Relaxed surfaces of InNaCl3 (P21)

Miller indices refer to the conventional cell with roughly a = 7.1 Å, b = 7.3 Å, c = 10.3 Å, beta = 90.4°. A slab's termination, or an adsorbate's site, needn't be the most stable one. Unless it was free, the lattice is the bulk crystal's, which may come from another functional.

A (001) slab (24 Cl, 8 In and 8 Na atoms), relaxed in r2SCAN:
40
Lattice="6.8876 0 0 0 7.3572 0 0 0 35.2797" pbc="T T F"
In 5.281 3.111 7.749
Cl 1.117 4.294 7.764
Cl 3.071 1.627 9.311
Cl 4.145 4.995 9.582
In 1.904 3.775 10.022
Na 5.29 0.047 10.154
Cl 6.625 2.402 10.471
Cl 0.689 5.829 10.948
Na 5.373 4.252 12.29
Cl 2.684 3.248 12.373
Cl 4.324 6.932 12.619
Na 1.676 0.556 12.741
Cl 6.374 2.113 14.265
Cl 0.372 6.061 14.522
Na 1.689 3.7 14.981
In 5.153 7.354 14.975
Cl 3.063 1.351 15.409
Cl 3.918 5.217 15.557
Cl 5.773 0.154 17.438
In 1.954 6.85 17.594
In 4.985 3.172 17.686
Cl 1.167 3.832 17.841
Cl 3.022 1.539 19.723
Cl 3.877 5.03 19.871
Na 5.251 0.022 20.299
In 1.787 3.675 20.305
Cl 6.567 2.383 20.758
Cl 0.566 5.792 21.015
Na 5.263 4.235 22.539
Cl 2.616 3.253 22.661
Cl 4.255 6.927 22.906
Na 1.566 0.574 22.99
Cl 6.251 2.151 24.332
Cl 0.315 6.081 24.809
Na 1.65 3.726 25.126
In 5.036 0.097 25.257
Cl 2.795 1.316 25.697
Cl 3.868 5.305 25.968
Cl 5.822 0.615 27.516
In 1.659 6.79 27.531

A (001) slab (24 Cl, 8 In and 8 Na atoms), relaxed in r2SCAN:
40
Lattice="6.8876 0 0 0 7.3572 0 0 0 35.156" pbc="T T F"
Cl 0.798 3.792 7.736
In 1.64 6.563 7.756
Cl 3.684 5.165 9.21
Cl 2.884 1.452 9.536
In 1.749 3.663 9.993
Na 5.194 0.164 10.075
Cl 0.551 5.947 10.547
Cl 6.617 2.408 10.91
Cl 2.698 3.499 12.332
Na 1.658 0.691 12.369
Na 5.364 4.324 12.65
Cl 4.304 7.038 12.563
Cl 0.367 6.124 14.259
Cl 6.361 2.228 14.468
In 5.169 0.043 14.913
Na 1.728 3.768 14.954
Cl 3.07 1.358 15.392
Cl 4.03 5.178 15.422
Cl 5.821 0.081 17.378
In 5.015 3.163 17.548
In 1.977 6.841 17.608
Cl 1.171 3.76 17.778
Cl 2.962 1.5 19.734
Cl 3.921 5.036 19.764
Na 5.263 0.09 20.202
In 1.823 3.722 20.243
Cl 0.631 5.906 20.688
Cl 6.624 2.445 20.897
Na 1.627 0.645 22.506
Cl 2.687 3.359 22.593
Na 5.334 4.369 22.787
Cl 4.293 7.178 22.824
Cl 0.375 6.087 24.246
Cl 6.441 2.269 24.609
Na 1.798 3.842 25.081
In 5.242 7.341 25.163
Cl 4.107 5.131 25.62
Cl 3.308 1.486 25.946
Cl 6.193 0.113 27.42
In 5.351 2.885 27.4

A (102) slab (36 Cl, 12 In and 12 Na atoms), relaxed in r2SCAN with the first 24 atoms held:
60
Lattice="7.3572 0 0 0 17.1189 0 0 0 29.0365" pbc="T T F"
Cl 3.373 12.502 11.931
Cl 6.085 15.45 12.057
Cl 2.407 8.248 12.876
Cl 7.052 11.195 13.003
In 3.176 2.076 13.328
Cl 5.87 7.515 13.379
Na 3.748 14.819 13.42
Na 4.328 10.325 13.486
In 3.71 6.226 13.645
Cl 0.118 1.276 13.667
Cl 1.536 4.938 13.909
Cl 5.025 4.236 14.492
Cl 1.347 13.93 14.544
Cl 5.214 13.228 15.128
In 0.031 11.94 15.392
Cl 3.797 16.89 15.369
Na 0.069 3.347 15.617
Na 0.65 7.841 15.55
Cl 2.192 10.651 15.658
In 6.854 16.09 15.708
Cl 3.373 6.97 16.034
Cl 6.085 9.918 16.16
Cl 2.407 2.716 16.98
Cl 7.052 5.664 17.106
Cl 2.492 11.02 8.348
Na 1.052 14.089 8.281
Cl 3.721 14.173 8.619
Cl 7.179 16.432 8.909
In 3.272 7.204 9.129
Cl 6.658 12.454 9.535
Cl 0.632 6.948 9.732
In 4.259 11.915 9.7
Na 4.457 16.392 9.915
Cl 1.577 2.203 10.475
Cl 4.875 9.637 10.529
Cl 5.326 1.638 10.835
In 0.092 0.401 11.219
Cl 3.839 5.331 11.3
In 7.096 4.651 11.366
Na 0.03 8.866 11.473
Cl 2.156 16.005 11.554
Na 0.621 13.519 11.92
Na 4.299 4.647 17.117
Cl 5.835 2.161 17.483
Na 3.708 9.3 17.564
Cl 0.16 12.835 17.737
In 3.417 13.515 17.671
In 3.771 0.646 17.817
Cl 1.648 16.528 18.201
Cl 1.196 8.529 18.507
Cl 5.256 15.962 18.562
Na 0.779 1.774 19.122
In 0.58 6.251 19.336
Cl 4.31 11.218 19.305
Cl 2.979 5.712 19.501
In 6.95 10.962 19.907
Cl 3.501 1.734 20.127
Cl 0.043 3.993 20.417
Cl 6.171 7.146 20.688
Na 4.731 4.077 20.756

A (101) slab (24 Cl, 8 In and 8 Na atoms), relaxed in r2SCAN with the first 14 atoms held:
40
Lattice="7.3572 0 0 0 12.2922 0 0 0 25.9192" pbc="T T F"
Cl 0.118 8.873 11.018
Cl 3.373 2.738 11.348
Na 3.748 5.419 11.978
Na 0.069 11.476 12.164
Cl 7.052 1.864 12.795
Cl 3.797 8.022 13.125
Cl 1.347 4.957 13.335
Na 4.328 1.205 13.541
In 6.854 7.382 13.711
Cl 2.407 11.336 13.66
Cl 5.214 4.49 14.12
Cl 5.87 10.813 14.378
In 0.031 3.363 14.798
In 3.71 9.687 15.059
In 0.22 0.106 7.398
Cl 5.844 6.858 7.419
Cl 1.322 8.927 7.717
Cl 4.474 11.654 7.73
Cl 2.684 2.592 7.877
Na 4.517 4.658 8.406
Cl 6.137 2.334 8.889
In 0.127 7.31 9.134
In 3.924 1.123 9.43
Cl 2.094 5.849 9.563
In 3.469 9.552 9.757
Cl 1.67 12.122 9.899
Cl 6.117 5.638 10.583
Na 0.667 3.506 10.78
Cl 4.942 11.91 11.128
Cl 2.178 2.257 15.479
Cl 1.64 8.355 15.798
Cl 5.967 1.697 16.058
Na 0.845 12.161 16.082
In 3.09 5.442 16.156
Cl 5.051 8.037 16.452
Cl 0.152 4.971 16.694
Cl 3.278 11.143 17.054
Na 7.21 8.947 17.657
Na 5.127 0.332 18.135
Cl 7.297 11.35 18.552

A (010) slab (24 Cl, 8 In and 8 Na atoms), relaxed in r2SCAN with the first 20 atoms held:
40
Lattice="6.8876 0 0 -0.026 10.1989 0 0 0 30.1903" pbc="T T F"
Cl 6.294 3.25 11.744
Cl 6.567 6.916 11.96
In 4.932 0.031 12.729
Cl 2.587 5.141 12.926
Na 1.613 2.564 13.301
In 1.761 7.503 13.263
Cl 1.086 9.964 13.35
Na 5.262 5.189 13.881
Cl 3.864 8.008 14.578
Cl 3.909 2.14 14.767
Cl 0.568 6.949 15.423
Cl 0.294 3.283 15.638
In 1.929 10.168 16.407
Cl 4.275 5.058 16.605
In 5.101 2.696 16.942
Cl 5.776 0.235 17.028
Na 5.248 7.635 16.979
Na 1.6 5.01 17.56
Cl 2.997 2.191 18.257
Cl 2.953 8.059 18.446
Cl 4.037 2.208 7.384
Cl 0.492 3.233 8.363
In 1.928 0.641 8.484
Cl 4.351 5.128 9.355
In 5.193 2.742 9.484
Cl 5.847 0.234 9.746
Na 5.153 7.702 9.814
Na 1.784 4.641 10.337
Cl 3.025 2.106 10.82
Cl 2.846 8.151 11.069
Cl 6.246 3.37 19.138
Cl 6.605 7.229 19.177
In 4.99 9.867 20.104
Cl 2.563 5.054 20.207
Na 1.543 2.445 20.453
In 1.776 7.495 20.72
Na 5.213 5.643 20.857
Cl 1.163 9.971 20.957
Cl 3.884 7.816 21.966
Cl 0.385 6.597 22.505
